Relaxed surfaces of HfN2Zn (P3m1)

Miller indices refer to the conventional cell with roughly a = 3.2 Å, c = 5.3 Å. A slab's termination, or an adsorbate's site, needn't be the most stable one. Unless it was free, the lattice is the bulk crystal's, which may come from another functional.

A (11-20) slab (7 Hf, 14 N and 7 Zn atoms), relaxed in r2SCAN+rVV10:
28
Lattice="5.2665 0 0 0 5.6081 0 0 0 24.7135" pbc="T T F"
Zn 2.663 2.999 7.336
N 1.096 3.949 7.425
N 4.041 1.785 7.599
Hf 5.264 0.054 7.684
Hf 0.121 2.91 8.983
N 1.124 1.007 9.056
Zn 3.045 0.907 9.215
N 4.168 4.754 9.157
N 1.174 3.792 10.709
Hf 0.234 0.06 10.771
N 4.114 1.933 10.755
Zn 3.093 3.749 10.757
N 1.213 1.008 12.357
Zn 3.134 1.012 12.357
Hf 0.215 2.872 12.357
N 4.158 4.748 12.357
Hf 0.234 0.06 13.943
N 4.114 1.933 13.959
Zn 3.093 3.749 13.957
N 1.174 3.792 14.004
Zn 3.045 0.907 15.498
N 4.168 4.754 15.557
N 1.124 1.007 15.657
Hf 0.121 2.91 15.731
Hf 5.264 0.054 17.029
N 4.041 1.785 17.114
N 1.096 3.949 17.288
Zn 2.663 2.999 17.378

A (11-20) slab (11 Hf, 22 N and 11 Zn atoms), relaxed in r2SCAN+rVV10 with the first 12 atoms held:
44
Lattice="5.2665 0 0 0 5.6081 0 0 0 31.1892" pbc="T T F"
Hf 0.136 0 13.976
N 4.059 1.869 13.976
N 1.114 3.739 13.976
Zn 3.038 3.739 13.976
N 1.114 0.935 15.595
Zn 3.038 0.935 15.595
Hf 0.136 2.804 15.595
N 4.059 4.673 15.595
Hf 0.136 0 17.214
N 4.059 1.869 17.214
N 1.114 3.739 17.214
Zn 3.038 3.739 17.214
Zn 2.572 2.95 7.34
N 1.001 3.894 7.42
N 3.944 1.729 7.604
Hf 5.169 5.607 7.685
Hf 0.028 2.855 8.969
N 1.029 0.951 9.056
N 4.071 4.692 9.147
Zn 2.95 0.848 9.221
N 1.086 3.732 10.696
Hf 0.134 0 10.778
N 4.022 1.87 10.769
Zn 3.004 3.695 10.761
Hf 0.135 2.808 12.319
N 4.064 4.679 12.342
N 1.119 0.94 12.355
Zn 3.04 0.95 12.385
N 1.119 0.94 18.834
Zn 3.04 0.95 18.804
N 4.064 4.679 18.847
Hf 0.135 2.808 18.87
Hf 0.134 0 20.411
N 4.022 1.87 20.42
Zn 3.004 3.695 20.428
N 1.086 3.732 20.494
Zn 2.95 0.848 21.968
N 4.071 4.692 22.042
N 1.029 0.951 22.133
Hf 0.028 2.855 22.22
Hf 5.169 5.607 23.504
N 3.944 1.729 23.585
Zn 2.572 2.95 23.849
N 1.001 3.894 23.77
